Relaxed structures from a DFT study of Be on In's site in free-standing monolayer InSe

They can include metastable forms and reference structures, such as a clean host or a free molecule. Learned potentials proposed many of the starting structures, and made any amorphous part.

A slab (BeIn71Se72, charge +2, net moment 1 μB), relaxed in r2SCAN+rVV10:
144
Lattice="24.0428 0 0 -12.0214 20.8217 0 0 0 21" pbc="T T F"
Se 4.032 2.328 7.783
Se 8.017 2.308 7.838
Se 12.023 2.304 7.846
Se 16.026 2.308 7.836
Se 20.011 2.328 7.782
Se 0.001 2.493 7.795
Se -2.012 5.787 7.828
Se 2.013 5.787 7.827
Se 6.007 5.79 7.838
Se 18.033 5.79 7.832
Se -4.017 9.25 7.838
Se 4.016 9.252 7.831
Se 8.006 9.261 7.847
Se 16.034 9.258 7.835
Se -6.021 12.719 7.84
Se 6.017 12.721 7.831
Se 10.012 12.726 7.838
Se 14.03 12.723 7.834
Se -8.016 16.186 7.832
Se 4.018 16.2 7.843
Se 8.015 16.185 7.83
Se 12.022 16.166 7.784
Se -9.862 19.575 7.796
Se 9.863 19.575 7.796
Se -6.004 19.671 7.83
Se -2.003 19.673 7.835
Se 2.004 19.672 7.834
Se 6.004 19.669 7.83
Se 10.012 5.781 7.879
Se 14.034 5.781 7.87
Se 0.003 9.242 7.851
Se 12.023 9.264 7.873
Se -2.011 12.72 7.894
Se 2.017 12.72 7.877
Se -4.017 16.203 7.854
Se 0.002 16.207 7.877
In 0 0 8.139
In 8.024 -0.001 9.124
In 16.019 -0.001 9.122
In 4.091 0.074 9.134
In 19.951 0.073 9.133
In 2.11 3.507 9.132
In 6.03 3.482 9.108
In 10.02 3.451 9.119
In 14.026 3.455 9.118
In 18.013 3.483 9.106
In 21.933 3.507 9.132
In 0.001 6.923 9.113
In 12.026 6.943 9.116
In 20.029 6.944 9.121
In 4.011 6.952 9.122
In 7.998 6.953 9.118
In 16.044 6.954 9.118
In -2.011 10.38 9.116
In 2.016 10.388 9.117
In 6.003 10.418 9.125
In 10.004 10.42 9.119
In 14.045 10.418 9.12
In 18.03 10.409 9.125
In -4.038 13.889 9.118
In 0.01 13.886 9.114
In 4.036 13.89 9.118
In 8.007 13.873 9.123
In 12.023 13.858 9.108
In 16.027 13.873 9.124
In 10.038 17.241 9.134
In 14.003 17.242 9.134
In -6.026 17.361 9.117
In -2.016 17.372 9.119
In 2.026 17.37 9.118
In 6.022 17.357 9.114
In 0.002 20.813 9.125
In 3.974 0.054 11.912
In 20.068 0.054 11.91
In 2.034 3.416 11.91
In 10.017 3.448 11.906
In 22.009 3.414 11.909
In 6.016 3.474 11.9
In 14.029 3.452 11.905
In 18.026 3.476 11.898
In 0.001 6.905 11.896
In 3.993 6.925 11.91
In 12.026 6.943 11.909
In 20.047 6.917 11.909
In 7.994 6.952 11.906
In 16.049 6.953 11.905
In -6.012 10.41 11.912
In -2.011 10.375 11.906
In 2.016 10.383 11.905
In 6.002 10.419 11.911
In 10.002 10.424 11.907
In 14.046 10.423 11.907
In -4.041 13.892 11.908
In 0.01 13.886 11.91
In 4.04 13.893 11.905
In 8.022 13.902 11.911
In 12.022 13.873 11.901
In 16.013 13.902 11.912
In -6.042 17.37 11.899
In -2.021 17.374 11.907
In 2.03 17.372 11.905
In 6.037 17.366 11.898
In 10.08 17.352 11.912
In 13.961 17.353 11.912
In -4.03 20.818 11.912
In 0.002 20.812 11.912
In 4.031 20.819 11.91
Be 0 -0.001 12.7
Se 0 2.135 13.001
Se -10.174 19.755 13.004
Se 10.173 19.755 13.003
Se 10.011 5.78 13.143
Se 12.023 9.265 13.149
Se -2.013 12.718 13.126
Se 2.019 12.718 13.143
Se 0.003 16.21 13.143
Se 4.028 2.326 13.218
Se 8.007 2.311 13.18
Se 12.023 2.307 13.18
Se 16.037 2.311 13.179
Se 20.014 2.326 13.216
Se -1.988 5.732 13.17
Se 1.989 5.732 13.172
Se 6.004 5.78 13.179
Se 14.036 5.78 13.151
Se 18.037 5.779 13.182
Se -4.01 9.234 13.183
Se 0.003 9.226 13.161
Se 4.009 9.237 13.19
Se 8.008 9.26 13.18
Se 16.033 9.256 13.192
Se -6.029 12.731 13.185
Se 6.026 12.734 13.192
Se 10.019 12.733 13.18
Se 14.022 12.731 13.185
Se -8.052 16.234 13.173
Se -4.03 16.211 13.163
Se 4.032 16.208 13.172
Se 8.051 16.234 13.172
Se 12.021 16.17 13.218
Se -6.064 19.679 13.174
Se -2.018 19.675 13.19
Se 2.02 19.673 13.189
Se 6.064 19.677 13.171

A slab (BeIn71Se72, charge +1), relaxed in r2SCAN+rVV10:
144
Lattice="24.0428 0 0 -12.0214 20.8217 0 0 0 21" pbc="T T F"
Se 7.898 16.075 7.61
Se 5.849 19.625 7.609
Se 9.885 19.589 7.599
Se 20.028 2.419 7.716
Se 12.109 16.135 7.717
Se 16.003 2.327 7.837
Se 5.967 12.66 7.83
Se 10.017 12.696 7.838
Se 3.925 16.147 7.776
Se 1.926 19.659 7.83
Se 7.985 2.306 7.946
Se 11.993 2.314 7.883
Se -1.998 5.769 7.922
Se 5.989 5.763 7.945
Se 10.004 5.777 7.908
Se 14.018 5.791 7.885
Se 18.027 5.812 7.882
Se -4.012 9.249 7.912
Se -0.015 9.215 7.926
Se 3.977 9.203 7.915
Se 8 9.23 7.884
Se 12.024 9.244 7.885
Se 16.03 9.255 7.898
Se -6.018 12.723 7.912
Se -2.029 12.71 7.902
Se 1.96 12.684 7.868
Se 14.047 12.706 7.883
Se -8.024 16.207 7.922
Se -4.049 16.201 7.927
Se -0.057 16.177 7.867
Se -2.063 19.665 7.915
Se 3.979 2.298 7.975
Se 1.975 5.709 7.974
Se -6.091 19.678 7.974
Se -0.033 2.216 8.169
Se -10.119 19.686 8.171
In 19.868 0.016 8.754
In 9.949 17.2 8.751
In 5.967 17.327 8.936
In 14.003 3.473 9.143
In 18.017 3.477 9.094
In 10.009 10.391 9.143
In 7.973 13.844 9.054
In 3.975 13.853 9.097
In 12.02 13.865 9.095
In 1.962 17.338 9.097
In 11.709 20.642 9.12
In 3.955 20.805 9.054
In 11.98 0.001 9.158
In 6.001 3.465 9.237
In 10.009 3.469 9.19
In 21.94 3.485 9.215
In -0.009 6.921 9.229
In 3.984 6.911 9.222
In 8.008 6.933 9.19
In 12.014 6.937 9.171
In 16.017 6.945 9.17
In 20.032 6.941 9.183
In -2.011 10.404 9.191
In 1.986 10.392 9.182
In 5.991 10.375 9.158
In 14.022 10.399 9.17
In 18.027 10.408 9.186
In -4.017 13.878 9.191
In -0.02 13.87 9.158
In 16.027 13.878 9.184
In -2.029 17.346 9.182
In 13.989 17.258 9.216
In -6.033 17.354 9.229
In -4.045 20.817 9.222
In 4.009 0.043 9.332
In 2.041 3.45 9.331
In 19.954 0.164 11.518
In 10.118 17.195 11.516
Se 10.662 20.036 11.564
In 6.042 17.37 11.721
In 8.03 13.932 11.846
In 4.06 20.81 11.845
In 12.048 0.003 11.944
In 14.034 3.469 11.928
In 18.051 3.468 11.891
In 6.026 10.432 11.944
In 10.021 10.419 11.928
In 0.005 13.885 11.944
In 4.014 13.893 11.881
In 12.029 13.899 11.892
In 2.017 17.352 11.881
In 8.028 0 12.011
In 22.069 3.415 11.99
In 6.049 3.493 12.026
In 10.043 3.475 11.975
In -3.98 6.921 11.971
In 0.009 6.93 12.014
In 12.031 6.946 11.959
In 16.034 6.939 11.955
In 4.014 6.953 12.011
In 8.031 6.96 11.975
In -6.008 10.412 11.973
In -2 10.411 11.976
In 2.007 10.419 11.968
In 14.026 10.416 11.955
In -8.018 13.914 11.972
In -4.005 13.885 11.976
In -6.015 17.365 12.014
In -1.995 17.351 11.967
In 13.991 17.405 11.991
In 4.057 0.076 12.106
In 2.093 3.475 12.106
Be 0.269 0.156 12.659
Se 8.11 16.345 13.002
Se 6.19 19.673 13.003
Se 16.064 2.281 13.15
Se 10.007 12.772 13.15
Se 4.089 16.242 13.094
Se 0.053 2.208 13.235
Se 20.043 2.197 13.153
Se 12.056 2.308 13.23
Se 18.045 5.746 13.211
Se 10.034 5.793 13.245
Se 14.037 5.771 13.224
Se -4.003 9.238 13.244
Se 4.026 9.29 13.245
Se 8.026 9.287 13.23
Se 12.017 9.27 13.224
Se 16.025 9.252 13.238
Se -6.022 12.736 13.244
Se -1.991 12.732 13.241
Se 2.034 12.755 13.207
Se 6.047 12.792 13.159
Se 13.999 12.754 13.211
Se 0.041 16.206 13.208
Se 11.923 16.26 13.153
Se -1.963 19.664 13.244
Se 2.081 19.663 13.158
Se -10.082 19.765 13.234
Se 8.054 2.319 13.276
Se -1.992 5.728 13.266
Se 2.013 5.807 13.324
Se 6.036 5.816 13.276
Se 0.007 9.261 13.258
Se -8.057 16.233 13.266
Se -3.999 16.198 13.257
Se -5.986 19.662 13.325
Se 4.085 2.359 13.401

A slab (BeIn71Se72, charge +1), relaxed in r2SCAN+rVV10:
144
Lattice="24.0428 0 0 -12.0214 20.8217 0 0 0 21" pbc="T T F"
Se 4.039 2.331 7.788
Se 8.029 2.313 7.847
Se 12.024 2.311 7.849
Se 16.018 2.313 7.845
Se 20.008 2.333 7.785
Se 0.002 2.49 7.799
Se -2.01 5.796 7.838
Se 2.012 5.795 7.839
Se 6.018 5.797 7.845
Se 10.022 5.786 7.85
Se 14.025 5.786 7.849
Se 18.028 5.797 7.845
Se 0.001 9.256 7.844
Se 4.009 9.261 7.848
Se 8.013 9.257 7.847
Se 12.024 9.253 7.848
Se 16.033 9.256 7.849
Se -2.002 12.726 7.849
Se 2.003 12.726 7.848
Se 6.007 12.721 7.846
Se 10.012 12.716 7.843
Se 14.035 12.715 7.844
Se -8.008 16.183 7.84
Se -4.005 16.195 7.846
Se 0 16.194 7.849
Se 4.006 16.195 7.842
Se 8.008 16.181 7.83
Se 12.024 16.163 7.786
Se -9.864 19.579 7.809
Se 9.862 19.575 7.799
Se -5.997 19.667 7.839
Se 1.998 19.664 7.848
Se 5.996 19.666 7.83
Se -4.007 9.26 7.851
Se -6.005 12.722 7.851
Se -1.997 19.664 7.85
In 24.039 -0.001 8.149
In 8.034 0.002 9.127
In 12.023 0.002 9.133
In 16.01 0.001 9.125
In 4.102 0.075 9.138
In 19.939 0.074 9.128
In 2.115 3.513 9.134
In 6.042 3.489 9.111
In 10.031 3.476 9.128
In 14.017 3.476 9.127
In 18.006 3.489 9.11
In 21.933 3.513 9.13
In 8.026 6.949 9.127
In 12.024 6.942 9.128
In 16.02 6.948 9.128
In -4.017 6.957 9.128
In 0.001 6.95 9.119
In 4.019 6.957 9.125
In -6.01 10.411 9.133
In -2 10.415 9.127
In 2.003 10.415 9.125
In 6.013 10.411 9.131
In 10.019 10.401 9.125
In 14.027 10.4 9.127
In 12.024 13.849 9.109
In -8.005 13.864 9.128
In -4.002 13.881 9.128
In 0.001 13.882 9.127
In 4.004 13.881 9.124
In 8.005 13.864 9.123
In 10.033 17.231 9.129
In 14.008 17.236 9.136
In -6.003 17.348 9.12
In -2 17.349 9.127
In 2.002 17.349 9.125
In 6.005 17.348 9.114
In 8.004 0.001 11.914
In 12.025 0 11.919
In 16.046 0 11.912
In 3.987 0.057 11.914
In 20.062 0.057 11.903
In 2.036 3.421 11.91
In 22.01 3.419 11.906
In 6.028 3.482 11.902
In 10.026 3.473 11.914
In 14.021 3.473 11.913
In 18.018 3.481 11.901
In -3.998 6.928 11.915
In 0.001 6.931 11.901
In 4.003 6.931 11.912
In 8.021 6.947 11.912
In 12.024 6.942 11.914
In 16.025 6.946 11.913
In -6.009 10.411 11.92
In -2 10.41 11.912
In 2.003 10.41 11.911
In 6.012 10.413 11.917
In 10.018 10.406 11.91
In 14.028 10.405 11.912
In -8.02 13.894 11.915
In -4.006 13.885 11.913
In 0.001 13.882 11.913
In 4.009 13.885 11.909
In 8.021 13.896 11.911
In 12.023 13.864 11.9
In 10.078 17.347 11.904
In 13.966 17.348 11.911
In -6.02 17.356 11.902
In -2.005 17.352 11.913
In 2.008 17.352 11.91
In 6.023 17.358 11.896
Be 0.007 0.003 12.685
Se 0.001 2.132 12.995
Se -10.169 19.757 12.994
Se 10.179 19.759 12.977
Se 4.032 2.331 13.215
Se 8.014 2.316 13.182
Se 12.024 2.313 13.193
Se 16.032 2.314 13.18
Se 20.015 2.327 13.211
Se -1.985 5.733 13.166
Se 1.989 5.737 13.166
Se 6.013 5.785 13.182
Se 10.019 5.785 13.189
Se 14.027 5.784 13.19
Se 18.033 5.783 13.182
Se -3.999 9.243 13.186
Se 0.002 9.237 13.182
Se 4.004 9.245 13.185
Se 8.015 9.257 13.191
Se 12.022 9.257 13.189
Se 16.03 9.255 13.193
Se -6.016 12.735 13.186
Se -2.004 12.724 13.188
Se 2.007 12.724 13.185
Se 6.019 12.737 13.184
Se 10.019 12.727 13.178
Se 14.024 12.726 13.182
Se -8.047 16.234 13.17
Se -4.021 16.204 13.183
Se 0.002 16.198 13.186
Se 4.025 16.205 13.178
Se 8.048 16.235 13.166
Se 12.02 16.169 13.213
Se -6.056 19.674 13.17
Se -2.013 19.667 13.187
Se 2.02 19.666 13.185
Se 6.065 19.674 13.165

A slab (BeIn71Se72, net moment 1 μB), relaxed in r2SCAN+rVV10:
144
Lattice="24.0428 0 0 -12.0214 20.8217 0 0 0 21" pbc="T T F"
Se 4.023 2.323 7.793
Se 20.021 2.324 7.793
Se -2.003 5.793 7.82
Se 2.005 5.794 7.819
Se -2.001 12.725 7.849
Se 2.004 12.725 7.849
Se -8.005 16.19 7.817
Se 0.001 16.194 7.849
Se 4.008 16.195 7.85
Se 8.006 16.19 7.817
Se 12.023 16.175 7.791
Se -6 19.661 7.817
Se 6.003 19.661 7.818
Se 8.02 2.312 7.852
Se 12.022 2.313 7.85
Se 16.024 2.312 7.852
Se 6.012 5.79 7.851
Se 10.02 5.785 7.852
Se 14.026 5.785 7.853
Se 18.033 5.791 7.853
Se -4.007 9.256 7.854
Se 0.001 9.255 7.851
Se 4.009 9.257 7.853
Se 8.014 9.255 7.85
Se 12.023 9.254 7.852
Se 16.031 9.255 7.851
Se -6.008 12.723 7.853
Se 6.011 12.723 7.853
Se 10.014 12.721 7.851
Se 14.031 12.721 7.851
Se -4.006 16.195 7.85
Se -2 19.666 7.853
Se 2.003 19.666 7.853
Se 0 2.255 8.011
Se -10.069 19.696 8.012
Se 10.072 19.696 8.009
In 4.053 0.03 9.106
In 12.023 0.002 9.131
In 19.992 0.031 9.104
In 2.054 3.494 9.106
In 6.006 3.468 9.11
In 10.021 3.471 9.127
In 14.023 3.471 9.127
In 18.038 3.469 9.112
In 21.99 3.494 9.109
In -3.997 6.94 9.124
In 0.001 6.933 9.113
In 4.001 6.941 9.122
In 8.016 6.943 9.127
In 12.023 6.941 9.128
In 16.028 6.944 9.128
In -6.01 10.411 9.131
In -2.002 10.413 9.126
In 2.004 10.413 9.126
In 6.013 10.411 9.13
In 10.018 10.409 9.127
In 14.028 10.409 9.127
In -8.009 13.889 9.121
In -4.004 13.882 9.126
In 0.001 13.882 9.127
In 4.006 13.882 9.126
In 8.012 13.888 9.122
In 12.023 13.885 9.111
In 10.023 17.296 9.101
In 14.021 17.297 9.104
In -6.017 17.356 9.109
In -2.002 17.351 9.125
In 2.004 17.351 9.126
In 6.018 17.356 9.112
In -4.01 20.816 9.121
In 4.013 20.816 9.122
In 0 0.003 9.44
In 12.023 0 11.916
In 3.997 0.051 11.876
In 20.053 0.052 11.875
In 2.038 3.434 11.877
In 22.008 3.432 11.879
In 6.007 3.469 11.899
In 10.02 3.469 11.911
In 14.025 3.469 11.912
In 18.037 3.469 11.901
In -3.984 6.922 11.912
In -0.001 6.918 11.899
In 3.989 6.923 11.91
In 8.014 6.944 11.911
In 12.023 6.941 11.914
In 16.031 6.944 11.912
In -6.009 10.412 11.916
In -2 10.409 11.911
In 2.003 10.408 11.91
In 6.011 10.412 11.916
In 10.016 10.411 11.911
In 14.029 10.411 11.911
In -8.019 13.91 11.91
In -4.008 13.885 11.91
In 0.001 13.882 11.912
In 4.01 13.885 11.91
In 8.023 13.91 11.91
In 12.023 13.887 11.9
In 10.069 17.343 11.872
In 13.975 17.34 11.874
In -6.031 17.363 11.896
In -2.006 17.352 11.909
In 2.009 17.352 11.91
In 6.033 17.364 11.898
In -4.032 20.815 11.91
In 4.036 20.814 11.911
Be 0.004 0.001 12.238
Se 0.002 2.098 12.9
Se -10.2 19.773 12.894
Se 10.207 19.774 12.896
Se 4.019 2.32 13.209
Se 8.01 2.312 13.175
Se 12.023 2.314 13.191
Se 16.035 2.311 13.176
Se 20.026 2.32 13.209
Se -1.983 5.74 13.181
Se 1.987 5.741 13.178
Se 6.007 5.781 13.176
Se 10.017 5.783 13.187
Se 14.028 5.783 13.187
Se 18.038 5.782 13.177
Se -4.001 9.244 13.182
Se 0.001 9.236 13.176
Se 4.004 9.244 13.181
Se 8.015 9.255 13.19
Se 12.023 9.258 13.186
Se 16.03 9.255 13.191
Se -6.018 12.735 13.181
Se -2.004 12.725 13.186
Se 2.007 12.724 13.186
Se 6.02 12.736 13.18
Se 10.019 12.731 13.175
Se 14.026 12.731 13.175
Se -8.043 16.234 13.178
Se -4.023 16.206 13.174
Se 0.001 16.198 13.185
Se 4.025 16.205 13.175
Se 8.046 16.235 13.177
Se 12.022 16.183 13.207
Se -6.058 19.671 13.179
Se -2.015 19.668 13.181
Se 2.018 19.668 13.181
Se 6.061 19.672 13.178

A slab (BeIn71Se72, net moment 1 μB), relaxed in r2SCAN+rVV10:
144
Lattice="24.0428 0 0 -12.0214 20.8217 0 0 0 21" pbc="T T F"
Se 4.02 2.321 7.794
Se 8.016 2.31 7.848
Se 12.02 2.312 7.847
Se 20.02 2.321 7.789
Se -2.005 5.791 7.817
Se 2.002 5.791 7.814
Se 6.009 5.788 7.849
Se 14.024 5.783 7.848
Se 18.031 5.787 7.849
Se -4.01 9.254 7.85
Se -0.002 9.253 7.845
Se 8.012 9.254 7.847
Se 12.02 9.254 7.849
Se 16.028 9.254 7.848
Se -6.012 12.722 7.85
Se -2.005 12.724 7.846
Se 2.001 12.724 7.844
Se 6.009 12.722 7.85
Se 14.027 12.722 7.849
Se -8.009 16.19 7.817
Se -4.009 16.194 7.845
Se -0.002 16.193 7.844
Se 4.006 16.194 7.847
Se 8.005 16.19 7.813
Se 12.02 16.178 7.789
Se -6.005 19.66 7.814
Se 2 19.665 7.85
Se 6.002 19.66 7.813
Se 16.024 2.31 7.851
Se 10.016 5.783 7.85
Se 4.007 9.254 7.851
Se 10.012 12.723 7.851
Se -2.004 19.665 7.851
Se -0.001 2.255 7.999
Se -10.07 19.693 7.999
Se 10.066 19.693 8.003
In 4.048 0.028 9.105
In 12.02 0.001 9.127
In 19.99 0.03 9.104
In 2.048 3.492 9.105
In 6.005 3.467 9.11
In 10.018 3.469 9.124
In 14.021 3.469 9.123
In 18.038 3.466 9.109
In 21.991 3.49 9.105
In -4 6.938 9.119
In -0.001 6.932 9.108
In 3.996 6.937 9.119
In 8.013 6.942 9.124
In 12.02 6.94 9.125
In 16.027 6.941 9.123
In -2.004 10.411 9.121
In 2 10.411 9.121
In 6.011 10.409 9.127
In 10.015 10.408 9.124
In 14.024 10.409 9.123
In 18.03 10.41 9.127
In -8.013 13.889 9.119
In -4.008 13.881 9.121
In -0.001 13.881 9.121
In 4.004 13.88 9.121
In 8.009 13.89 9.119
In 12.02 13.889 9.109
In -2.005 17.349 9.121
In 2.001 17.35 9.121
In 10.02 17.297 9.104
In 14.018 17.3 9.105
In -6.019 17.356 9.108
In 6.017 17.355 9.107
In -4.016 20.814 9.119
In 4.013 20.813 9.119
In -0.001 0 9.424
In 3.989 0.046 11.877
In 12.02 0 11.912
In 20.048 0.049 11.876
In 2.035 3.432 11.877
In 22.005 3.43 11.877
In 6.005 3.467 11.899
In 10.017 3.467 11.908
In 14.022 3.468 11.907
In 18.038 3.466 11.898
In -3.989 6.919 11.907
In -0.001 6.916 11.894
In 3.985 6.918 11.908
In 8.011 6.942 11.908
In 12.02 6.94 11.91
In 16.029 6.941 11.907
In -6.012 10.41 11.912
In -2.003 10.406 11.905
In 1.999 10.407 11.905
In 6.01 10.41 11.912
In 10.014 10.41 11.907
In 14.025 10.411 11.907
In -8.024 13.908 11.907
In -4.011 13.884 11.905
In -0.001 13.881 11.907
In 4.008 13.883 11.905
In 8.02 13.909 11.907
In 12.02 13.888 11.898
In 10.066 17.338 11.876
In 13.973 17.342 11.877
In -6.032 17.364 11.894
In -2.009 17.35 11.905
In 2.005 17.351 11.905
In 6.031 17.363 11.894
In -4.038 20.814 11.908
In 4.034 20.812 11.907
Be -0.001 -0.001 12.241
Se -0.001 2.097 12.902
Se -10.206 19.772 12.902
Se 10.202 19.772 12.896
Se 4.017 2.319 13.208
Se 8.008 2.31 13.175
Se 12.02 2.313 13.187
Se 16.032 2.31 13.172
Se 20.024 2.319 13.211
Se -1.986 5.738 13.175
Se 1.983 5.739 13.178
Se 6.005 5.781 13.175
Se 10.014 5.782 13.182
Se 14.026 5.782 13.183
Se 18.035 5.78 13.174
Se -4.004 9.241 13.177
Se -0.002 9.234 13.171
Se 4.001 9.241 13.175
Se 8.013 9.254 13.187
Se 12.02 9.256 13.183
Se 16.027 9.253 13.186
Se -6.02 12.734 13.177
Se -2.007 12.723 13.179
Se 2.004 12.723 13.181
Se 6.017 12.734 13.176
Se 10.017 12.73 13.172
Se 14.023 12.729 13.174
Se -8.045 16.233 13.176
Se -4.025 16.203 13.171
Se -0.002 16.196 13.181
Se 4.023 16.204 13.168
Se 8.041 16.233 13.178
Se 12.02 16.182 13.211
Se -6.061 19.67 13.178
Se -2.018 19.666 13.175
Se 2.015 19.666 13.176
Se 6.058 19.669 13.178

A slab (BeIn71Se72, charge +1), relaxed in HSE06:
144
Lattice="24.2335 0 0 -12.1167 20.9868 0 0 0 21" pbc="T T F"
Se 7.969 16.208 7.644
Se 9.966 19.746 7.608
Se 5.905 19.785 7.645
Se 20.191 2.442 7.749
Se 12.21 16.265 7.746
Se 3.963 16.279 7.807
Se 12.094 2.335 7.914
Se 16.134 2.35 7.865
Se 10.089 5.825 7.936
Se 14.134 5.84 7.914
Se 18.175 5.86 7.913
Se -4.039 9.324 7.946
Se 4.014 9.28 7.945
Se 8.069 9.306 7.914
Se 12.125 9.32 7.914
Se 16.163 9.332 7.928
Se -6.061 12.828 7.945
Se -2.041 12.813 7.936
Se 1.982 12.788 7.901
Se 6.021 12.766 7.861
Se 10.102 12.797 7.864
Se 14.163 12.81 7.911
Se -0.051 16.309 7.9
Se -2.073 19.823 7.944
Se 1.95 19.818 7.862
Se 4.016 2.32 8.003
Se 8.055 2.327 7.971
Se -2.009 5.815 7.958
Se 1.996 5.758 8.005
Se 6.043 5.812 7.972
Se -0.011 9.292 7.958
Se -8.086 16.34 7.954
Se -4.075 16.332 7.956
Se -6.133 19.837 8.002
Se -0.029 2.235 8.182
Se -10.197 19.846 8.174
In 20.04 0.019 8.754
In 10.037 17.345 8.752
In 6.018 17.466 8.948
In 18.162 3.509 9.104
In 4.012 13.966 9.108
In 8.046 13.954 9.063
In 12.119 13.975 9.101
In 1.984 17.479 9.108
In 11.811 20.81 9.101
In 3.99 20.978 9.063
In 8.045 0 9.227
In 12.081 0.004 9.166
In 6.056 3.496 9.241
In 10.092 3.499 9.196
In 14.119 3.505 9.151
In 22.13 3.51 9.224
In -4.038 6.998 9.195
In -0.003 6.98 9.239
In 4.023 6.968 9.23
In 8.077 6.99 9.197
In 12.114 6.994 9.179
In 16.149 7.003 9.178
In -6.059 10.494 9.197
In -2.021 10.488 9.202
In 2.007 10.476 9.193
In 6.044 10.461 9.167
In 10.095 10.475 9.151
In 14.139 10.484 9.177
In -8.076 13.992 9.193
In -4.045 13.993 9.202
In -0.016 13.982 9.169
In 14.103 17.413 9.219
In -6.075 17.495 9.236
In -2.041 17.487 9.191
In 4.038 0.044 9.331
In 2.059 3.477 9.335
In 20.12 0.175 11.53
In 10.212 17.337 11.528
Se 10.776 20.212 11.55
In 6.099 17.512 11.747
In 18.194 3.498 11.914
In 4.053 14.009 11.906
In 8.101 14.042 11.868
In 12.127 14.007 11.912
In 2.042 17.493 11.906
In 4.094 20.981 11.869
In 8.094 0.004 12.03
In 12.145 0.004 11.966
In -1.979 3.434 12.014
In 6.102 3.523 12.044
In 10.124 3.505 11.996
In 14.149 3.499 11.951
In -4.009 6.975 11.997
In 0.014 6.987 12.038
In 4.051 7.007 12.033
In 8.098 7.016 11.997
In 12.129 7.003 11.98
In 16.164 6.997 11.978
In -6.052 10.497 11.998
In -2.01 10.495 12.002
In 2.028 10.503 11.992
In 6.077 10.516 11.966
In 10.105 10.504 11.951
In 14.141 10.5 11.977
In -8.08 14.027 11.994
In -4.033 13.998 12.001
In 0.011 13.997 11.969
In -6.059 17.505 12.035
In -2.007 17.491 11.991
In -10.131 17.554 12.01
In 4.082 0.074 12.122
In 2.105 3.497 12.125
Be 0.278 0.159 12.659
Se 8.187 16.475 12.998
Se 6.244 19.839 12.998
Se 4.129 16.375 13.098
Se 12.025 16.389 13.149
Se 0.062 2.215 13.242
Se 20.206 2.219 13.152
Se 12.153 2.329 13.229
Se 16.194 2.303 13.155
Se 10.117 5.841 13.245
Se 14.151 5.82 13.224
Se 18.19 5.794 13.213
Se -4.03 9.312 13.246
Se 12.116 9.345 13.224
Se 16.156 9.328 13.239
Se 4.062 9.362 13.246
Se 8.094 9.361 13.23
Se -6.067 12.84 13.246
Se -2.003 12.835 13.244
Se 2.056 12.858 13.209
Se 6.101 12.894 13.159
Se 10.092 12.874 13.154
Se 14.113 12.857 13.212
Se 0.046 16.338 13.209
Se -1.978 19.824 13.244
Se 2.1 19.823 13.16
Se -10.166 19.93 13.239
Se 8.12 2.341 13.276
Se -2.001 5.77 13.264
Se 2.034 5.848 13.321
Se 6.087 5.861 13.277
Se 0.012 9.334 13.261
Se -4.027 16.33 13.26
Se -8.12 16.368 13.262
Se -6.036 19.823 13.317
Se 4.12 2.377 13.392
